Relaxed structures: P-3m1 SrMg2Bi2(0001) on P4/nmm PrOCl(001)

5 cells of SrMg2Bi2(0001) on 6 of PrOCl(001), with [1-100] along [100]; the film is strained by +1.8% and −2.1% in the plane and +0.2% along its normal. The learned potential PET-MAD placed the film on the substrate, for up to three pairs of terminations. DFT then relaxed up to 6 Å on each side of the interface, with the rest of the substrate held and the rest of the film rigid, and the same atoms of each slab alone.

The interface (30 Bi, 36 Cl, 30 Mg, 36 O, 36 Pr and 15 Sr atoms), relaxed in r2SCAN+rVV10:
183
Lattice="-8.1358 0 0 -4.0679 -12.2037 0 0 0 56" pbc="T T F"
Cl -10.17 -12.202 6.52
Cl -6.102 -12.202 6.52
Cl -10.17 -8.134 6.52
Cl -6.102 -8.134 6.52
Cl -6.102 -4.066 6.52
Cl -2.034 -4.066 6.52
Pr -8.132 -10.171 7.943
Pr -4.064 -10.171 7.943
Pr -8.132 -6.103 7.943
Pr -4.064 -6.103 7.943
Pr -8.132 -2.035 7.943
Pr -4.064 -2.035 7.943
O -10.165 -10.17 9.171
O -6.097 -10.17 9.171
O -8.13 -8.135 9.173
O -4.062 -8.135 9.173
O -10.165 -6.102 9.171
O -6.097 -6.102 9.171
O -8.13 -4.067 9.173
O -4.062 -4.067 9.173
O -6.097 -2.034 9.171
O -2.029 -2.034 9.171
O -8.13 0.001 9.173
O -4.062 0.001 9.173
Pr -10.169 -12.202 10.394
Pr -6.101 -12.202 10.394
Pr -10.169 -8.134 10.394
Pr -6.101 -8.134 10.394
Pr -6.101 -4.066 10.394
Pr -2.033 -4.066 10.394
Cl -8.136 -10.17 11.767
Cl -4.068 -10.17 11.767
Cl -8.136 -6.102 11.767
Cl -4.068 -6.102 11.767
Cl -8.136 -2.034 11.767
Cl -4.068 -2.034 11.767
Cl -10.17 -8.136 13.515
Cl -6.102 -8.136 13.515
Cl -6.102 -4.068 13.515
Cl -2.034 -4.068 13.515
Cl -6.102 0 13.515
Cl -2.034 0 13.515
Pr -8.136 -10.17 14.844
Pr -4.068 -10.17 14.844
Pr -8.136 -6.102 14.844
Pr -4.068 -6.102 14.844
Pr -8.136 -2.034 14.844
Pr -4.068 -2.034 14.844
O -10.17 -10.17 16.043
O -6.102 -10.17 16.043
O -8.136 -8.136 16.043
O -4.068 -8.136 16.043
O -6.102 -6.102 16.043
O -2.034 -6.102 16.043
O -8.136 -4.068 16.043
O -4.068 -4.068 16.043
O -6.102 -2.034 16.043
O -2.034 -2.034 16.043
O -4.068 0 16.043
O 0 0 16.043
Pr -10.17 -8.136 17.242
Pr -6.102 -8.136 17.242
Pr -6.102 -4.068 17.242
Pr -2.034 -4.068 17.242
Pr -6.102 0 17.242
Pr -2.034 0 17.242
Cl -8.136 -10.17 18.571
Cl -4.068 -10.17 18.571
Cl -8.136 -6.102 18.571
Cl -4.068 -6.102 18.571
Cl -8.136 -2.034 18.571
Cl -4.068 -2.034 18.571
Cl -10.17 -8.136 20.319
Cl -6.102 -8.136 20.319
Cl -6.102 -4.068 20.319
Cl -2.034 -4.068 20.319
Cl -6.102 0 20.319
Cl -2.034 0 20.319
Pr -8.148 -6.105 21.637
Pr -8.149 -2.031 21.636
Pr -8.134 -10.176 21.663
Pr -4.066 -10.164 21.662
Pr -4.065 -6.102 21.656
Pr -4.065 -2.035 21.655
O -8.136 -8.133 22.84
O -6.103 -6.102 22.846
O -2.044 -6.105 22.838
O -8.14 -4.068 22.807
O -6.103 -2.035 22.846
O -2.044 -2.031 22.837
O -8.136 -0.003 22.838
O -8.137 -12.197 22.883
O -10.166 -10.172 22.874
O -6.099 -10.168 22.874
O -4.069 -8.144 22.883
O -4.077 -4.068 22.874
Pr -6.138 -4.068 24.025
Pr -6.12 -0.019 24.05
Pr -10.155 -8.126 24.074
Pr -6.119 -8.118 24.051
Pr -2.019 -4.068 24.072
Pr -2.019 -0.011 24.073
Cl -8.199 -6.028 25.341
Cl -8.201 -2.104 25.338
Cl -4.037 -10.354 25.446
Cl -8.104 -9.989 25.445
Cl -4.032 -6.153 25.402
Cl -4.032 -1.986 25.401
Mg -11.829 -11.291 27.939
Mg -7.761 -9.07 27.938
Mg -3.698 -6.481 27.932
Mg -3.698 -1.675 27.932
Mg -7.723 -4.082 28.083
Bi -6.407 -11.478 28.648
Bi -10.475 -8.882 28.649
Bi -2.335 -4.077 28.592
Bi -6.423 -6.589 28.653
Bi -6.424 -1.571 28.651
Sr -5.033 -4.079 30.749
Sr -9.121 -11.391 30.753
Sr -5.053 -8.971 30.754
Sr -9.13 -6.521 30.762
Sr -0.994 -1.637 30.762
Bi -11.854 -11.402 32.772
Bi -7.786 -8.961 32.772
Bi -3.718 -6.52 32.772
Bi -7.786 -4.079 32.772
Bi -3.718 -1.639 32.772
Mg -6.457 -11.401 33.735
Mg -10.525 -8.96 33.735
Mg -6.457 -6.519 33.735
Mg -2.39 -4.079 33.735
Mg -6.457 -1.638 33.735
Mg -11.826 -11.402 35.722
Mg -7.758 -8.961 35.722
Mg -3.69 -6.52 35.722
Mg -7.758 -4.08 35.722
Mg -3.69 -1.639 35.722
Bi -6.43 -11.401 36.688
Bi -10.498 -8.961 36.688
Bi -6.43 -6.52 36.688
Bi -2.362 -4.079 36.688
Bi -6.43 -1.638 36.688
Sr -9.141 -11.402 38.709
Sr -5.074 -8.961 38.709
Sr -9.142 -6.521 38.709
Sr -5.074 -4.08 38.709
Sr -1.006 -1.639 38.709
Bi -11.854 -11.402 40.727
Bi -7.786 -8.961 40.727
Bi -3.718 -6.52 40.727
Bi -7.786 -4.079 40.727
Bi -3.718 -1.639 40.727
Mg -6.457 -11.401 41.69
Mg -10.525 -8.96 41.69
Mg -6.457 -6.519 41.69
Mg -2.39 -4.079 41.69
Mg -6.457 -1.638 41.69
Mg -11.826 -11.402 43.677
Mg -7.758 -8.961 43.677
Mg -3.69 -6.52 43.677
Mg -7.758 -4.08 43.677
Mg -3.69 -1.639 43.677
Bi -6.43 -11.401 44.642
Bi -10.498 -8.961 44.642
Bi -6.43 -6.52 44.642
Bi -2.362 -4.079 44.642
Bi -6.43 -1.638 44.642
Sr -9.153 -11.403 46.679
Sr -5.085 -8.962 46.679
Sr -9.153 -6.522 46.679
Sr -5.085 -4.081 46.679
Sr -1.017 -1.64 46.679
Bi -11.866 -11.405 48.81
Bi -7.798 -8.965 48.81
Bi -3.73 -6.524 48.81
Bi -7.798 -4.083 48.81
Bi -3.73 -1.643 48.81
Mg -6.478 -11.402 49.387
Mg -10.546 -8.961 49.387
Mg -6.478 -6.521 49.387
Mg -2.41 -4.08 49.387
Mg -6.478 -1.639 49.387

The strained slab of P-3m1 SrMg2Bi2(0001) alone (30 Bi, 30 Mg and 15 Sr atoms), relaxed in r2SCAN+rVV10:
75
Lattice="-8.1358 0 0 -4.0679 -12.2037 0 0 0 34.56" pbc="T T F"
Mg -11.839 -11.403 6.579
Mg -7.771 -8.963 6.578
Mg -3.703 -6.522 6.579
Mg -7.771 -4.081 6.578
Mg -3.703 -1.64 6.579
Bi -6.449 -11.403 7.182
Bi -10.517 -8.962 7.181
Bi -6.449 -6.522 7.179
Bi -2.382 -4.081 7.181
Bi -6.449 -1.64 7.179
Sr -9.155 -11.405 9.329
Sr -5.087 -8.963 9.329
Sr -9.155 -6.523 9.329
Sr -5.087 -4.082 9.329
Sr -1.018 -1.642 9.329
Bi -11.887 -11.404 11.344
Bi -7.819 -8.963 11.344
Bi -3.751 -6.523 11.344
Bi -7.819 -4.082 11.344
Bi -3.751 -1.641 11.344
Mg -6.491 -11.403 12.306
Mg -10.559 -8.963 12.306
Mg -6.491 -6.522 12.306
Mg -2.423 -4.081 12.306
Mg -6.491 -1.641 12.306
Mg -11.859 -11.404 14.294
Mg -7.792 -8.964 14.294
Mg -3.724 -6.523 14.294
Mg -7.792 -4.082 14.294
Mg -3.724 -1.641 14.294
Bi -6.463 -11.404 15.259
Bi -10.531 -8.963 15.259
Bi -6.463 -6.523 15.259
Bi -2.395 -4.082 15.259
Bi -6.463 -1.641 15.259
Sr -9.175 -11.405 17.281
Sr -5.107 -8.964 17.281
Sr -9.175 -6.523 17.281
Sr -5.107 -4.083 17.281
Sr -1.039 -1.642 17.281
Bi -11.887 -11.404 19.299
Bi -7.819 -8.963 19.299
Bi -3.751 -6.523 19.299
Bi -7.819 -4.082 19.299
Bi -3.751 -1.641 19.299
Mg -6.491 -11.403 20.261
Mg -10.559 -8.963 20.261
Mg -6.491 -6.522 20.261
Mg -2.423 -4.081 20.261
Mg -6.491 -1.641 20.261
Mg -11.859 -11.404 22.249
Mg -7.792 -8.964 22.249
Mg -3.724 -6.523 22.249
Mg -7.792 -4.082 22.249
Mg -3.724 -1.641 22.249
Bi -6.463 -11.404 23.214
Bi -10.531 -8.963 23.214
Bi -6.463 -6.523 23.214
Bi -2.395 -4.082 23.214
Bi -6.463 -1.641 23.214
Sr -9.187 -11.406 25.25
Sr -5.119 -8.965 25.25
Sr -9.187 -6.524 25.25
Sr -5.119 -4.084 25.25
Sr -1.051 -1.643 25.25
Bi -11.899 -11.408 27.382
Bi -7.831 -8.967 27.382
Bi -3.763 -6.527 27.382
Bi -7.831 -4.086 27.382
Bi -3.763 -1.645 27.382
Mg -6.511 -11.405 27.958
Mg -10.579 -8.964 27.958
Mg -6.511 -6.523 27.958
Mg -2.443 -4.083 27.958
Mg -6.511 -1.642 27.958
